Relaxed structures: amorphous Ga15S85

A learned potential made each cell by melting and quenching, and set its density. DFT then relaxed only the atoms.

A cell of the glass (12 Ga and 68 S atoms), relaxed in r2SCAN-D3:
80
Lattice="12.8532 0 0 0 12.8532 0 0 0 12.8532" pbc="T T T"
S 0.133 10.334 0.021
S 4.835 6.981 0.314
Ga 10.857 5.16 0.719
S 5.584 0.13 0.825
S 11.831 1.817 0.882
S 5.914 2.245 1.102
S 2.154 8.51 1.178
S 12.276 3.617 1.692
S 9.606 6.642 1.823
S 9.416 12.611 1.774
S 10.186 10.549 1.855
S 12.16 10.599 1.947
S 3.94 12.588 1.871
S 2.412 6.662 2.032
S 10.832 0.902 2.549
S 10.977 7.161 3.294
S 5.38 7.757 3.291
S 1.487 1.253 3.49
S 3.107 2.554 3.547
S 4.882 11.583 3.624
S 3.567 6.754 3.702
S 7.424 4.583 3.843
S 9.258 3.716 3.964
S 3.562 10.524 4.642
S 12.724 4.227 4.66
Ga 10.676 5.412 4.651
S 7.629 0.703 4.879
S 2.927 3.628 5.292
S 5.757 8.278 5.256
S 0.733 8.806 5.621
Ga 0.906 1.307 5.663
S 6.788 5.185 5.718
S 6.022 1.72 5.838
S 7.407 7.143 5.753
S 12.109 2.889 6.008
S 9.056 0.674 6.341
S 12.465 12.335 6.296
S 3.185 11.528 6.485
S 2.683 2.258 6.771
S 10.322 5.621 6.857
Ga 1.167 10.613 6.932
S 0.347 7.341 7.005
S 8.709 2.526 7.206
S 11.148 7.441 7.298
S 6.777 2.003 7.705
S 11.808 0.424 8.037
S 9.683 10.298 8.482
S 6.081 11.654 8.584
S 5.11 7.873 8.914
S 4.194 4.14 9.067
S 0.58 10.191 9.159
S 0.762 3.88 9.289
S 8.548 6.67 9.296
S 2.67 0.452 9.43
Ga 11.469 11.454 9.358
Ga 8.033 11.586 9.62
Ga 5.609 9.845 9.809
Ga 9.067 8.674 10.041
S 5.914 4.324 10.08
Ga 6.475 6.613 10.121
S 10.642 4.55 10.249
S 2.127 7.172 10.279
Ga 2.487 4.966 10.455
Ga 2.086 11.412 10.473
S 9.112 0.452 10.604
S 12.288 3.349 10.705
S 11.943 7.081 10.949
S 3.771 1.104 11.05
S 7.527 9.922 11.222
S 10.807 12.368 11.319
S 3.882 10.275 11.385
S 10.608 8.373 11.741
S 9.512 4.3 11.888
Ga 3.226 8.131 11.954
S 2.483 2.121 12.319
S 6.696 2.946 12.339
S 6.686 6.982 12.382
S 0.996 12.121 12.394
S 3.032 4.101 12.475
S 12.708 6.099 12.518

A cell of the glass (12 Ga and 68 S atoms), relaxed in r2SCAN-D3:
80
Lattice="12.8532 0 0 0 12.8532 0 0 0 12.8532" pbc="T T T"
S 5.141 0.745 0.028
S 11.957 5.537 0.397
S 11.584 0.987 0.635
S 8.328 0.235 0.778
S 6.625 8.724 0.892
S 11.802 9.495 0.877
S 5.088 10.062 0.85
S 9.741 1.682 1.119
S 0.265 11.104 1.384
S 5.598 1.914 1.632
S 4.375 5.043 1.748
S 3.855 3.063 1.821
S 8.123 9.579 2.038
S 11.706 4.571 2.141
S 12.115 12.592 2.27
S 0.664 3.491 2.36
S 3.895 9.682 2.498
S 9.249 6.347 3.079
S 4.109 5.723 3.669
Ga 8.155 8.206 3.826
S 0.253 2.502 4.068
S 4.755 10.712 4.065
S 8.054 12.19 4.147
S 3.948 12.596 4.144
S 11.14 9.874 4.374
S 5.951 5.748 4.634
S 8.083 1.254 4.715
S 9.538 5.336 4.806
S 0.89 5.896 4.751
S 1.734 8.976 4.94
S 6.305 7.701 5.083
S 10.082 1.516 5.22
S 9.546 9.16 5.48
S 11.175 6.397 5.6
S 3.519 3.035 5.691
Ga 1.339 3.743 5.693
S 0.484 12.462 5.729
Ga 12.832 10.265 5.908
S 1.573 7.284 6.058
Ga 2.706 12.414 6.067
Ga 8.409 11.093 6.175
S 10.095 2.665 6.875
S 6.512 10.443 7.032
S 3.483 1.57 7.187
S 6.062 4.643 7.504
S 11.211 5.954 7.517
S 3.303 10.835 7.585
S 9.982 11.936 7.601
S 0.54 3.721 7.753
S 6.913 1.252 7.945
S 7.573 5.884 7.959
S 12.827 9.522 8.009
Ga 9.109 1.145 8.329
Ga 1.698 2.062 8.592
S 4.543 5.287 8.62
Ga 6.229 12.04 8.608
Ga 11.322 8.055 8.667
S 0.489 0.096 8.951
S 9.138 8.46 8.965
S 4.006 12.033 9.116
S 3.419 8.038 9.201
Ga 9.368 10.633 9.426
Ga 6.242 6.562 9.813
S 5.228 8.592 9.922
S 0.941 6.173 10.224
S 9.81 1.399 10.416
S 7.47 11.309 10.483
S 9.953 4.931 10.615
S 12.21 7.405 10.695
S 2.118 2.728 10.763
S 11.279 10.735 10.757
S 2.64 7.015 10.9
S 0.751 12.529 10.895
S 5.898 1.557 11.144
S 8.099 4.118 11.104
Ga 7.968 0.566 11.388
S 11.432 4.143 11.739
S 2.043 1.009 11.782
S 6.993 5.739 11.754
S 10.379 10.255 12.54

A cell of the glass (12 Ga and 68 S atoms), relaxed in r2SCAN-D3:
80
Lattice="12.8532 0 0 0 12.8532 0 0 0 12.8532" pbc="T T T"
S 12.672 12.569 0.327
S 6.849 5.061 0.654
S 7.574 9.413 0.654
S 0.049 3.512 0.809
S 1.517 9.846 1.112
S 3.012 6.591 1.253
S 6.732 1.321 1.354
S 3.403 12.437 1.546
Ga 12.432 1.484 1.697
S 3.72 3.438 1.741
S 9.872 4.651 1.661
Ga 6.008 3.354 1.872
S 11.898 4.833 2.032
S 7.967 10.919 1.964
S 11.139 9.49 2.248
S 0.166 8.757 2.253
S 10.361 1.122 2.526
S 2.766 10.752 2.508
Ga 5.406 0.165 2.678
S 3.486 7.413 3.036
S 5.589 7.769 3.05
S 6.484 11.163 3.39
S 0.973 0.942 3.496
Ga 2.766 2.451 3.476
S 7.014 4.172 3.849
Ga 9.347 4.15 3.8
S 10.733 10.515 4.056
S 10.413 2.114 4.342
S 4.45 1.285 4.61
S 1.386 4.008 4.608
Ga 12.722 2.272 4.999
S 5.902 7.971 5.011
S 10.372 5.523 5.283
S 9.204 7.206 5.284
Ga 5.782 3.008 5.37
S 11.886 9.59 5.423
S 4.835 9.72 5.634
S 0.377 11.224 5.59
S 1.952 8.147 6.011
S 4.588 4.881 6.059
Ga 2.363 4.745 6.522
S 3.575 9.052 7.038
S 12.438 1.727 7.142
S 7.053 2.234 7.054
S 1.34 6.633 7.202
S 8.401 7.292 7.196
S 0.978 11.266 7.514
S 12.103 3.697 7.776
S 7.406 3.911 8.187
Ga 5.295 4.723 8.259
S 9.502 8.62 8.273
S 2.253 3.244 8.361
S 11.376 7.788 8.435
S 12.185 11.482 8.731
S 8.918 12.226 8.894
S 6.895 12.403 8.942
S 4.078 2.842 9.038
S 4.654 6.608 9.189
S 9.421 1.348 9.332
Ga 12.246 9.467 9.786
Ga 12.479 3.398 10.024
S 1.5 4.918 10.069
S 9.847 5.453 10.105
S 2.478 10.608 10.159
S 1.495 8.76 10.34
S 0.521 1.411 10.525
S 6.598 0.838 10.611
S 5.492 9.558 10.86
S 8.509 1.216 11.187
S 10.637 3.93 11.234
Ga 4.54 5.808 11.247
S 11.811 0.484 11.514
S 2.689 4.344 11.541
S 9.191 6.767 11.53
S 10.84 9.679 11.561
S 7.17 10.315 11.637
S 3.845 10.786 11.591
S 6.28 4.395 11.661
S 10.839 7.764 12.289
S 4.257 7.529 12.763

A cell of the glass (12 Ga and 68 S atoms), relaxed in r2SCAN-D3:
80
Lattice="12.8532 0 0 0 12.8532 0 0 0 12.8532" pbc="T T T"
Ga 3.082 9.43 0.384
S 11.221 0.114 0.545
S 8.315 6.874 0.79
S 11.242 8.828 0.907
S 6.197 0.688 0.955
S 8.184 1.006 1.039
S 3.487 2.417 0.972
S 0.236 0.649 1.112
S 12.841 10.061 1.052
S 5.414 2.56 1.479
S 5.101 9.726 1.522
S 2.998 5.938 1.605
S 0.172 2.522 1.947
S 10.791 4.903 1.879
S 1.523 9.063 2.004
S 8.801 5.386 2.149
S 4.917 5.754 2.261
S 3.571 12.275 2.571
S 10.338 8.846 2.806
S 9.121 10.47 2.774
S 11.995 6.165 2.959
Ga 8.711 0.781 3.283
S 4.481 10.511 3.273
S 10.307 12.005 3.495
S 4.908 4.588 3.906
S 2.79 0.278 4.218
Ga 0.042 1.929 4.155
S 9.426 2.64 4.298
S 0.808 12.634 4.409
S 6.87 12.597 4.354
S 5.748 1.417 4.468
S 1.767 3.406 4.948
S 11.589 5.783 4.951
S 2.23 7.069 5.325
S 11.01 1.941 5.429
Ga 4.319 6.096 5.618
S 6.134 7.44 5.606
Ga 0.757 5.309 5.83
S 5.213 1.642 6.394
S 11.511 10.45 6.516
S 2.42 10.575 6.461
S 9.948 11.715 6.571
Ga 3.113 2.738 6.673
S 7.386 6.194 6.665
Ga 2.227 8.477 7.231
Ga 0.599 11.552 7.266
S 3.887 4.779 7.512
S 8.516 10.58 7.627
S 5.3 11.348 7.662
S 0.328 0.883 7.813
S 0.494 5.263 8.076
S 11.252 5.295 8.078
S 7.147 11.996 8.169
S 2.282 1.343 8.273
S 4.073 7.888 8.339
S 7.124 6.548 8.69
S 6.916 2.962 8.757
S 10.546 3.62 8.887
S 0.584 8.383 8.895
Ga 5.664 4.856 9.058
Ga 4.624 9.804 9.243
S 0.627 10.324 9.472
S 2.61 11.153 10.132
S 4.769 1.108 10.436
S 6.668 1.928 10.486
S 9.678 12.805 10.468
S 9.184 10.765 10.745
S 10.663 3.991 11.016
S 6.077 9.578 11.033
S 1.472 3.147 11.11
S 11.477 0.288 11.235
S 10.186 5.93 11.196
S 4.873 4.719 11.3
S 7.215 11.228 11.281
Ga 3.679 2.761 11.512
S 3.182 8.127 11.455
S 1.154 5.033 11.769
S 8.174 6.052 11.782
Ga 3.183 6.039 12.121
S 2.644 11.466 12.131

A cell of the glass (12 Ga and 68 S atoms), relaxed in r2SCAN-D3:
80
Lattice="12.8532 0 0 0 12.8532 0 0 0 12.8532" pbc="T T T"
S 5.758 8.832 0.12
S 3.361 6.844 0.204
S 8.089 4.504 0.268
S 6.435 10.745 0.437
S 9.687 10.471 0.716
S 11.482 1.732 0.879
Ga 6.221 5.656 0.918
S 7.934 2.64 1.034
S 0.757 8.077 1.233
S 3.956 1.421 1.288
S 0.44 0.824 1.383
S 6.79 7.778 1.555
S 11.585 10.642 1.573
Ga 3.779 12.01 1.793
S 1.285 4.363 1.943
S 10.633 5.352 2.214
Ga 3.109 5.751 2.228
S 5.835 11.267 2.327
Ga 1.99 2.191 2.385
S 12.054 8.794 2.356
S 4.995 4.509 2.528
S 7.904 2.704 3.078
S 2.144 11.553 3.293
Ga 12.413 4.785 3.487
Ga 9.177 4.545 3.644
S 2.863 7.236 3.94
S 7.66 6.231 4.129
S 9.583 9.254 4.419
S 2.466 2.197 4.604
S 11.902 2.845 4.611
Ga 5.689 5.141 4.669
S 4.047 0.904 4.772
S 12.702 6.445 4.995
S 3.267 11.862 4.986
S 4.19 6.768 5.397
S 10.25 3.674 5.55
Ga 8.346 7.851 5.658
S 6.867 11.019 5.807
S 6.026 3.369 5.937
S 10.013 10.409 6.075
S 0.363 10.861 6.276
Ga 11.322 5.578 6.516
S 6.613 9.108 6.512
S 11.715 9.602 6.884
S 8.538 0.754 7.381
S 9.617 6.911 7.375
S 11.872 0.866 7.489
S 7.022 12.231 7.502
Ga 5.258 4.388 7.783
S 2.973 4.531 7.827
S 0.428 12.265 7.781
S 6.041 6.496 7.897
S 2.661 2.525 8.073
S 12.511 4.716 8.235
S 10.183 0.446 8.626
S 4.103 9.035 8.741
Ga 8.005 5.931 8.774
S 0.943 8.233 8.935
S 7.994 3.715 9.411
S 10.886 4.192 9.419
S 2.807 7.646 9.526
S 1.355 2.316 9.662
S 3.508 12.109 9.677
S 6.013 3.442 9.759
S 9.586 9.888 10.13
S 4.56 10.406 10.177
S 7.803 8.856 10.289
S 4.783 0.619 10.458
S 0.119 9.266 10.508
S 8.261 6.964 10.848
S 2.187 3.204 11.329
S 11.39 4.161 11.353
S 11.707 7.947 11.459
S 9.609 11.273 11.69
S 11.348 1.993 11.753
S 1.818 12.277 11.771
Ga 3.212 1.358 12.004
S 4.746 5.75 12.028
S 0.006 6.765 12.662
S 2.762 10.901 12.848

A cell of the glass (12 Ga and 68 S atoms), relaxed in r2SCAN-D3:
80
Lattice="12.8532 0 0 0 12.8532 0 0 0 12.8532" pbc="T T T"
S 7.649 9.068 0.162
S 5.982 5.282 0.867
S 6.165 3.26 1.011
S 10.586 5.628 1.085
S 1.229 7.199 1.102
S 4.18 0.632 1.166
Ga 11.755 7.608 1.233
S 0.604 0.885 1.27
Ga 12.81 11.595 1.334
Ga 2.558 9.109 1.39
S 10.04 0.433 1.522
S 4.211 2.616 1.563
Ga 11.792 3.702 1.553
S 8.043 0.341 1.864
S 7.332 9.862 2.015
S 5.375 10.28 2.418
Ga 2.27 0.192 2.6
S 4.413 8.433 2.586
S 10.783 11.712 2.558
S 0.896 3.939 2.664
S 1.641 10.756 2.735
S 10.453 2.442 3.123
Ga 1.617 6.115 3.112
S 10.862 8.59 3.069
S 3.809 5.499 3.449
S 7.933 0.027 3.96
S 8.597 6.328 3.958
S 6.049 0.72 4.279
S 10.488 7.008 4.335
S 11.565 1.558 4.491
Ga 0.871 2.542 4.531
S 2.554 1.081 4.589
S 6.042 2.726 4.679
S 0.926 7.471 4.7
S 7.328 7.498 5.094
S 4.068 5.59 5.454
S 12.204 10.269 5.855
S 3.74 9.188 6.04
S 12.153 4.881 6.174
Ga 2.543 7.113 6.17
S 0.905 3.62 6.515
S 11.797 12.001 6.715
S 5.912 2.753 6.761
S 7.879 7.108 7.04
S 12.405 8.806 7.353
S 7.483 3.751 7.55
S 10.787 4.68 7.685
S 2.355 12.165 7.812
S 6.709 5.678 7.888
S 3.955 9.564 7.979
S 5.89 10.243 8.222
S 1.867 6.763 8.286
S 9.028 11.64 8.61
Ga 0.249 11.894 8.631
S 3.157 0.84 8.883
S 10.969 6.339 8.897
S 8.736 0.784 9.145
S 3.921 4.295 9.089
S 12.551 9.689 9.127
S 3.624 6.357 9.253
S 6.809 0.692 9.814
S 6.343 9.23 9.917
S 12.471 0.436 10.176
S 9.655 10.662 10.279
S 12.207 5.889 10.458
Ga 1.641 1.215 10.57
S 8.732 4.376 10.851
S 3.856 3.512 10.972
S 3.408 10.993 11.112
S 7.964 6.246 11.267
Ga 7.564 10.606 11.324
S 1.886 3.203 11.53
S 6.03 5.872 11.716
S 6.885 12.741 11.724
Ga 10.774 4.721 11.758
S 3.716 9.329 12.235
S 2.601 12.404 12.261
S 11.602 2.752 12.423
S 0.007 10.267 12.364
S 11.182 9.083 12.486
